Relaxed structures: Mn6N

One point defect at a time was put into Mn6N: Mn-on-N antisite; N interstitial; C interstitial. The perfect cell has 28 atoms. Its lattice was held, and the atoms relaxed.

A neutral Mn-on-N antisite in Mn6N (C2/m), 28-atom cell, relaxed in r2SCAN:
28
Lattice="2.2083 -3.825 -4.0624 -4.4167 0 -4.0624 6.625 3.825 -4.0624" pbc="T T T"
Mn 0.775 -1.272 -9.153
Mn 2.893 -0.205 -9.166
Mn 7.437 -0.079 -8.982
Mn 5.015 1.449 -9.05
N 4.361 0.074 -8.055
Mn 1.505 -2.468 -7.065
Mn -0.817 -1.293 -7.059
Mn 5.972 0.035 -7.119
Mn 3.697 -1.294 -7.029
Mn 1.489 -0.033 -7.033
Mn 3.463 1.377 -7.035
Mn 1.43 2.52 -7.041
Mn -0.547 -3.524 -6.634
Mn 6.985 1.895 -5.632
Mn 2.862 -2.316 -5.215
Mn -1.466 0.194 -5.231
Mn 0.705 -1.368 -5.057
Mn 2.839 0.082 -5.074
Mn 0.799 1.296 -5.084
Mn 4.969 1.33 -5.148
Mn 2.926 2.571 -5.029
Mn -3.388 -0.462 -4.414
N -0.021 0.006 -4.064
N 4.385 0.018 -4.028
Mn 1.637 -2.65 -3.196
Mn -1.038 -1.183 -3.13
Mn 1.459 -0.022 -2.953
Mn 3.656 1.393 -3.022

A neutral Mn-on-N antisite in Mn6N (C2/m), 28-atom cell, relaxed in PBEsol:
28
Lattice="2.2009 -3.8123 -4.0509 -4.402 -0.0001 -4.0509 6.603 3.8124 -4.0509" pbc="T T T"
Mn 0.767 -1.266 -9.126
Mn 2.882 -0.19 -9.133
Mn 7.431 -0.078 -8.975
Mn 4.997 1.449 -9.034
N 4.351 0.074 -8.035
Mn 5.947 0.044 -7.096
Mn 1.495 -2.462 -7.041
Mn -0.809 -1.282 -7.033
Mn 3.672 -1.281 -7.012
Mn 1.481 -0.025 -7.015
Mn 3.464 1.367 -7.019
Mn 1.415 2.511 -7.025
Mn -0.556 -3.518 -6.621
Mn 6.972 1.89 -5.637
Mn 2.868 -2.321 -5.188
Mn -1.455 0.185 -5.207
Mn 2.829 0.075 -5.054
Mn 0.786 1.299 -5.067
Mn 4.952 1.325 -5.13
Mn 0.705 -1.357 -5.04
Mn 2.911 2.559 -5.017
Mn -3.377 -0.486 -4.391
N -0.018 0.007 -4.049
N 4.368 0.019 -4.015
Mn 1.644 -2.651 -3.194
Mn -1.042 -1.175 -3.116
Mn 3.638 1.388 -3.013
Mn 1.453 -0.014 -2.942

A neutral N interstitial in Mn6N (C2/m), 28-atom cell, relaxed in r2SCAN:
{"group": "C2", "cell": {"a": 9.248, "b": 7.65, "c": 8.833, "beta": 118.53}, "sites": [["Mn", "4c", 0.1172, 0.244, 0.638], ["Mn", "4c", 0.1176, 0.5736, 0.6455], ["Mn", "4c", 0.118, 0.9212, 0.6448], ["Mn", "4c", 0.1181, 0.5761, 0.1489], ["Mn", "4c", 0.1191, 0.7463, 0.3831], ["Mn", "4c", 0.1207, 0.4187, 0.3935], ["Mn", "4c", 0.1236, 0.4238, 0.8952], ["Mn", "4c", 0.1238, 0.0716, 0.8845], ["Mn", "4c", 0.1239, 0.7406, 0.885], ["Mn", "4c", 0.124, 0.2603, 0.1475], ["Mn", "4c", 0.1249, 0.9107, 0.1578], ["Mn", "4c", 0.1259, 0.0747, 0.405], ["N", "2a", 0, 0.082, 0], ["N", "4c", 0.2457, 0.7465, 0.6204], ["N", "4c", 0.2486, 0.7467, 0.1247]]}

A neutral N interstitial in Mn6N (C2/m), 28-atom cell, relaxed in PBEsol:
{"group": "C2", "cell": {"a": 9.221, "b": 7.624, "c": 8.804, "beta": 118.52}, "sites": [["Mn", "4c", 0.1177, 0.7553, 0.1382], ["Mn", "4c", 0.118, 0.0848, 0.1455], ["Mn", "4c", 0.1183, 0.4319, 0.1447], ["Mn", "4c", 0.1184, 0.0874, 0.6486], ["Mn", "4c", 0.1196, 0.257, 0.8839], ["Mn", "4c", 0.121, 0.9295, 0.8939], ["Mn", "4c", 0.1236, 0.9344, 0.3952], ["Mn", "4c", 0.1239, 0.5828, 0.3851], ["Mn", "4c", 0.124, 0.771, 0.6473], ["Mn", "4c", 0.124, 0.2522, 0.3857], ["Mn", "4c", 0.1249, 0.4219, 0.6573], ["Mn", "4c", 0.1259, 0.5856, 0.9044], ["N", "2b", 0, 0.5931, 0.5], ["N", "4c", 0.2456, 0.2575, 0.1204], ["N", "4c", 0.2488, 0.2577, 0.6247]]}

A neutral C interstitial in Mn6N (C2/m), 28-atom cell, relaxed in r2SCAN:
{"group": "C2", "cell": {"a": 9.248, "b": 7.65, "c": 8.833, "beta": 118.53}, "sites": [["C", "2b", 0, 0.0808, 0.5], ["Mn", "4c", 0.117, 0.2427, 0.1371], ["Mn", "4c", 0.1178, 0.9202, 0.1435], ["Mn", "4c", 0.1179, 0.5759, 0.6494], ["Mn", "4c", 0.1179, 0.5727, 0.1456], ["Mn", "4c", 0.1193, 0.7443, 0.8841], ["Mn", "4c", 0.1211, 0.4176, 0.8946], ["Mn", "4c", 0.1223, 0.4215, 0.3949], ["Mn", "4c", 0.1229, 0.7403, 0.3858], ["Mn", "4c", 0.1246, 0.073, 0.9033], ["Mn", "4c", 0.1256, 0.0679, 0.3853], ["Mn", "4c", 0.1262, 0.2608, 0.6465], ["Mn", "4c", 0.1269, 0.9099, 0.66], ["N", "4c", 0.2466, 0.745, 0.1208], ["N", "4c", 0.2495, 0.7454, 0.6249]]}

A neutral C interstitial in Mn6N (C2/m), 28-atom cell, relaxed in PBEsol:
{"group": "C2", "cell": {"a": 9.221, "b": 7.624, "c": 8.804, "beta": 118.52}, "sites": [["C", "2a", 0, 0.5892, 0], ["Mn", "4c", 0.1174, 0.7513, 0.6374], ["Mn", "4c", 0.1181, 0.4281, 0.6435], ["Mn", "4c", 0.1181, 0.0843, 0.149], ["Mn", "4c", 0.1184, 0.0812, 0.6457], ["Mn", "4c", 0.1196, 0.2526, 0.3846], ["Mn", "4c", 0.1213, 0.9259, 0.3948], ["Mn", "4c", 0.1226, 0.9295, 0.8951], ["Mn", "4c", 0.1234, 0.2492, 0.8864], ["Mn", "4c", 0.1248, 0.5815, 0.4029], ["Mn", "4c", 0.1256, 0.5767, 0.8855], ["Mn", "4c", 0.126, 0.7689, 0.1468], ["Mn", "4c", 0.1267, 0.4181, 0.1594], ["N", "4c", 0.2463, 0.2535, 0.6205], ["N", "4c", 0.2495, 0.2538, 0.1249]]}
